Relaxed structures: I4/mmm TiAl3(101) on Fm-3m Cu(111)

3 cells of TiAl3(101) on 10 of Cu(111), with [11-1] along [10-1]; the film is strained by +4.5% and −1.5% in the plane and −0.5% along its normal. The learned potential PET-MAD placed the film on the substrate, for up to three pairs of terminations. DFT then relaxed up to 6 Å on each side of the interface, with the rest of the substrate held and the rest of the film rigid, and the same atoms of each slab alone.

The interface (36 Al, 60 Cu and 12 Ti atoms), relaxed in r2SCAN+rVV10:
108
Lattice="-5.0479 0 0 -1.262 -10.929 0 0 0 38.4" pbc="T T F"
Cu -5.047 -10.205 6.88
Cu -2.523 -10.205 6.88
Cu -3.785 -8.019 6.88
Cu -1.261 -8.019 6.88
Cu -5.047 -5.834 6.88
Cu -2.523 -5.834 6.88
Cu -3.785 -3.648 6.88
Cu -1.261 -3.648 6.88
Cu -5.047 -1.462 6.88
Cu -2.523 -1.462 6.88
Cu -3.786 -9.477 8.908
Cu -1.262 -9.477 8.908
Cu -5.048 -7.291 8.908
Cu -2.524 -7.291 8.908
Cu -3.786 -5.106 8.908
Cu -1.262 -5.106 8.908
Cu -5.048 -2.92 8.908
Cu -2.524 -2.92 8.908
Cu -3.786 -0.734 8.908
Cu -1.262 -0.734 8.908
Cu -6.305 -10.927 10.94
Cu -3.781 -10.927 10.94
Cu -5.043 -8.741 10.94
Cu -2.519 -8.741 10.94
Cu -3.781 -6.555 10.94
Cu -1.257 -6.555 10.94
Cu -5.043 -4.369 10.94
Cu -2.519 -4.369 10.94
Cu -3.781 -2.184 10.94
Cu -1.257 -2.184 10.94
Cu -5.042 -10.183 12.991
Cu -2.521 -10.192 12.995
Cu -3.813 -8.011 13.014
Cu -1.29 -8.001 13
Cu -5.069 -5.827 12.984
Cu -2.547 -5.835 12.983
Cu -3.759 -3.621 12.987
Cu -1.239 -3.644 13.005
Cu -2.482 -1.452 12.986
Cu -5.024 -1.445 12.974
Cu -1.235 -9.457 15.035
Cu -1.351 -5.156 15.026
Cu -3.848 -5.068 14.989
Cu -5.003 -2.874 15.029
Cu -3.694 -0.745 14.988
Cu -3.757 -9.489 15.076
Cu -5.124 -7.287 15.069
Cu -2.594 -7.305 15.096
Cu -2.445 -2.901 15.079
Cu -1.176 -0.74 15.056
Cu -5.325 -4.317 16.95
Cu -6.049 -10.904 16.992
Cu -4 -6.389 17.025
Cu -2.711 -4.319 17.103
Cu -3.743 -2.152 17.094
Cu -2.371 -0.066 17.087
Cu -2.357 -8.831 17.179
Cu -4.88 -8.685 17.181
Cu -1.431 -6.546 17.306
Cu -1.229 -2.187 17.901
Al -2.12 -10.806 19.006
Al -3.222 -7.373 18.979
Al -4.386 -3.623 18.964
Ti -3.365 -1 19.545
Ti -5.834 -8.309 19.605
Ti -1.967 -4.722 19.551
Al -4.588 -5.73 20.53
Al -0.854 -2.087 20.498
Al -3.41 -9.344 20.645
Al -5.92 -10.407 21.39
Al -2.09 -6.756 21.398
Al -3.33 -3.124 21.371
Al -0.894 -4.199 22.234
Al -2.189 -0.584 22.242
Al -4.711 -7.814 22.292
Ti -2.228 -8.875 23.138
Ti -3.481 -5.235 23.128
Ti -4.752 -1.601 23.107
Al -4.809 -9.935 23.985
Al -1.024 -6.272 24.001
Al -2.283 -2.652 23.986
Al -3.598 -7.35 24.858
Al -4.86 -3.707 24.858
Al -1.074 -0.064 24.858
Al -1.118 -8.418 25.723
Al -2.38 -4.775 25.723
Al -3.642 -1.132 25.723
Ti -3.696 -9.471 26.594
Ti -4.958 -5.828 26.594
Ti -1.172 -2.185 26.594
Al -1.217 -10.514 27.447
Al -2.479 -6.87 27.447
Al -3.741 -3.228 27.447
Al -5.07 -7.946 28.305
Al -1.284 -4.303 28.305
Al -2.546 -0.66 28.305
Al -2.593 -9.01 29.131
Al -3.855 -5.367 29.131
Al -5.117 -1.724 29.131
Ti -5.146 -10.055 30.068
Ti -1.361 -6.412 30.068
Ti -2.623 -2.769 30.068
Al -4.029 -7.472 30.892
Al -5.291 -3.829 30.892
Al -1.505 -0.186 30.892
Al -1.822 -8.686 31.625
Al -3.084 -5.043 31.625
Al -4.346 -1.4 31.625

The strained slab of I4/mmm TiAl3(101) alone (36 Al and 12 Ti atoms), relaxed in r2SCAN+rVV10:
48
Lattice="-5.0479 0 0 -1.262 -10.929 0 0 0 25.92" pbc="T T F"
Al -1.896 -10.838 6.564
Al -3.157 -7.195 6.564
Al -4.419 -3.552 6.564
Ti -5.827 -8.332 7.307
Ti -2.041 -4.688 7.307
Ti -3.303 -1.046 7.307
Al -3.36 -9.348 8.148
Al -4.622 -5.705 8.148
Al -0.837 -2.063 8.149
Al -5.889 -10.408 9.066
Al -2.103 -6.765 9.066
Al -3.366 -3.122 9.066
Al -4.697 -7.843 9.919
Al -0.911 -4.2 9.919
Al -2.173 -0.557 9.919
Ti -2.228 -8.884 10.805
Ti -3.49 -5.241 10.805
Ti -4.752 -1.598 10.805
Al -4.805 -9.928 11.665
Al -1.019 -6.285 11.665
Al -2.281 -2.642 11.665
Al -3.594 -7.349 12.535
Al -4.856 -3.706 12.535
Al -1.07 -0.063 12.535
Al -1.114 -8.417 13.4
Al -2.376 -4.774 13.4
Al -3.638 -1.131 13.4
Ti -3.692 -9.47 14.271
Ti -4.954 -5.827 14.271
Ti -1.168 -2.184 14.271
Al -6.261 -10.513 15.124
Al -2.475 -6.87 15.124
Al -3.737 -3.227 15.124
Al -5.065 -7.945 15.982
Al -1.28 -4.302 15.982
Al -2.542 -0.659 15.982
Al -2.588 -9.009 16.808
Al -3.85 -5.367 16.808
Al -5.112 -1.724 16.808
Ti -5.142 -10.054 17.745
Ti -1.356 -6.411 17.745
Ti -2.618 -2.768 17.745
Al -4.025 -7.471 18.569
Al -5.287 -3.828 18.569
Al -1.501 -0.185 18.569
Al -1.818 -8.685 19.302
Al -3.08 -5.042 19.302
Al -4.342 -1.399 19.302

The interface (36 Al, 60 Cu and 12 Ti atoms), relaxed in r2SCAN+rVV10:
108
Lattice="-5.0479 0 0 -1.262 -10.929 0 0 0 38.4" pbc="T T F"
Cu -5.047 -10.205 6.933
Cu -2.523 -10.205 6.933
Cu -3.785 -8.019 6.933
Cu -1.261 -8.019 6.933
Cu -5.047 -5.834 6.933
Cu -2.523 -5.834 6.933
Cu -3.785 -3.648 6.933
Cu -1.261 -3.648 6.933
Cu -5.047 -1.462 6.933
Cu -2.523 -1.462 6.933
Cu -3.786 -9.477 8.96
Cu -1.262 -9.477 8.96
Cu -5.048 -7.291 8.96
Cu -2.524 -7.291 8.96
Cu -3.786 -5.106 8.96
Cu -1.262 -5.106 8.96
Cu -5.048 -2.92 8.96
Cu -2.524 -2.92 8.96
Cu -3.786 -0.734 8.96
Cu -1.262 -0.734 8.96
Cu -6.305 -10.927 10.992
Cu -3.781 -10.927 10.992
Cu -5.043 -8.741 10.992
Cu -2.519 -8.741 10.992
Cu -3.781 -6.555 10.992
Cu -1.257 -6.555 10.992
Cu -5.043 -4.369 10.992
Cu -2.519 -4.369 10.992
Cu -3.781 -2.184 10.992
Cu -1.257 -2.184 10.992
Cu -5.01 -10.203 13.017
Cu -2.511 -10.187 13.04
Cu -1.249 -7.991 13.035
Cu -3.808 -3.645 13.047
Cu -1.285 -3.64 13.039
Cu -5.039 -1.431 13.039
Cu -3.785 -8.005 13.058
Cu -5.059 -5.816 13.081
Cu -2.546 -5.8 13.05
Cu -2.516 -1.458 13.057
Cu -1.167 -9.495 14.999
Cu -2.493 -7.229 15.05
Cu -5.102 -2.875 15.027
Cu -3.742 -9.488 15.117
Cu -1.305 -5.092 15.139
Cu -2.597 -2.957 15.101
Cu -3.74 -0.712 15.125
Cu -1.266 -0.708 15.109
Cu -5.019 -7.291 15.152
Cu -3.814 -5.115 15.204
Cu -2.296 -8.686 16.892
Cu -5.145 -4.184 17.049
Cu -1.327 -10.855 17.124
Cu -1.494 -2.174 17.079
Cu -3.926 -2.12 17.117
Cu -4.958 -8.737 17.213
Cu -3.578 -6.674 17.303
Cu -1.049 -6.49 17.276
Cu -2.558 -4.383 17.44
Cu -3.844 -10.92 17.552
Al -3.242 -8.793 18.961
Al -4.464 -5.223 18.976
Al -0.375 -1.429 18.982
Al -3.186 -2.726 19.444
Al -5.806 -9.836 19.473
Al -2.104 -6.262 19.538
Ti -4.749 -7.333 20.515
Ti -0.904 -3.67 20.473
Ti -2.157 -0.088 20.467
Al -2.204 -8.371 21.337
Al -3.466 -4.712 21.361
Al -4.686 -1.074 21.387
Al -4.767 -9.439 22.194
Al -0.999 -5.774 22.21
Al -2.241 -2.158 22.199
Al -2.311 -10.501 23.062
Al -3.578 -6.858 23.063
Al -4.835 -3.217 23.071
Ti -1.097 -7.903 23.924
Ti -2.36 -4.258 23.938
Ti -3.615 -0.619 23.929
Al -3.671 -8.942 24.807
Al -4.934 -5.299 24.807
Al -1.148 -1.656 24.807
Al -1.199 -10.016 25.67
Al -2.461 -6.373 25.67
Al -3.723 -2.73 25.67
Al -5.029 -7.441 26.535
Al -1.244 -3.798 26.535
Al -2.505 -0.155 26.535
Ti -2.547 -8.479 27.392
Ti -3.808 -4.836 27.392
Ti -5.071 -1.193 27.392
Al -5.12 -9.521 28.264
Al -1.334 -5.878 28.264
Al -2.596 -2.235 28.264
Al -2.653 -10.593 29.089
Al -3.915 -6.95 29.089
Al -5.177 -3.307 29.089
Al -1.391 -8.001 30.025
Al -2.653 -4.358 30.025
Al -3.915 -0.715 30.025
Ti -3.979 -9.033 30.834
Ti -5.241 -5.39 30.834
Ti -1.455 -1.747 30.834
Al -1.6 -10.159 31.604
Al -2.862 -6.516 31.604
Al -4.124 -2.873 31.604

The strained slab of I4/mmm TiAl3(101) alone (36 Al and 12 Ti atoms), relaxed in r2SCAN+rVV10:
48
Lattice="-5.0479 0 0 -1.262 -10.929 0 0 0 25.92" pbc="T T F"
Al -2.932 -8.667 6.582
Al -4.192 -5.024 6.582
Al -0.405 -1.38 6.582
Al -5.78 -9.882 7.293
Al -1.994 -6.24 7.293
Al -3.256 -2.597 7.293
Ti -4.653 -7.293 8.132
Ti -0.867 -3.65 8.132
Ti -2.129 -0.008 8.132
Al -2.167 -8.341 9.08
Al -3.43 -4.698 9.081
Al -4.691 -1.055 9.081
Al -4.732 -9.399 9.902
Al -0.946 -5.756 9.902
Al -2.208 -2.113 9.902
Al -2.287 -10.478 10.771
Al -3.549 -6.835 10.772
Al -4.811 -3.192 10.771
Ti -1.07 -7.878 11.637
Ti -2.332 -4.234 11.637
Ti -3.594 -0.592 11.637
Al -3.648 -8.919 12.51
Al -4.91 -5.276 12.51
Al -1.124 -1.633 12.51
Al -1.176 -9.992 13.373
Al -2.438 -6.349 13.373
Al -3.7 -2.706 13.373
Al -5.006 -7.417 14.237
Al -1.22 -3.775 14.237
Al -2.482 -0.132 14.237
Ti -2.523 -8.456 15.094
Ti -3.785 -4.813 15.094
Ti -5.047 -1.17 15.094
Al -5.096 -9.497 15.967
Al -1.311 -5.854 15.967
Al -2.572 -2.211 15.967
Al -2.63 -10.57 16.792
Al -3.892 -6.927 16.792
Al -5.154 -3.284 16.792
Al -1.367 -7.977 17.728
Al -2.629 -4.334 17.728
Al -3.891 -0.691 17.728
Ti -3.955 -9.009 18.537
Ti -5.217 -5.366 18.537
Ti -1.431 -1.723 18.537
Al -1.576 -10.135 19.307
Al -2.838 -6.492 19.307
Al -4.1 -2.849 19.307
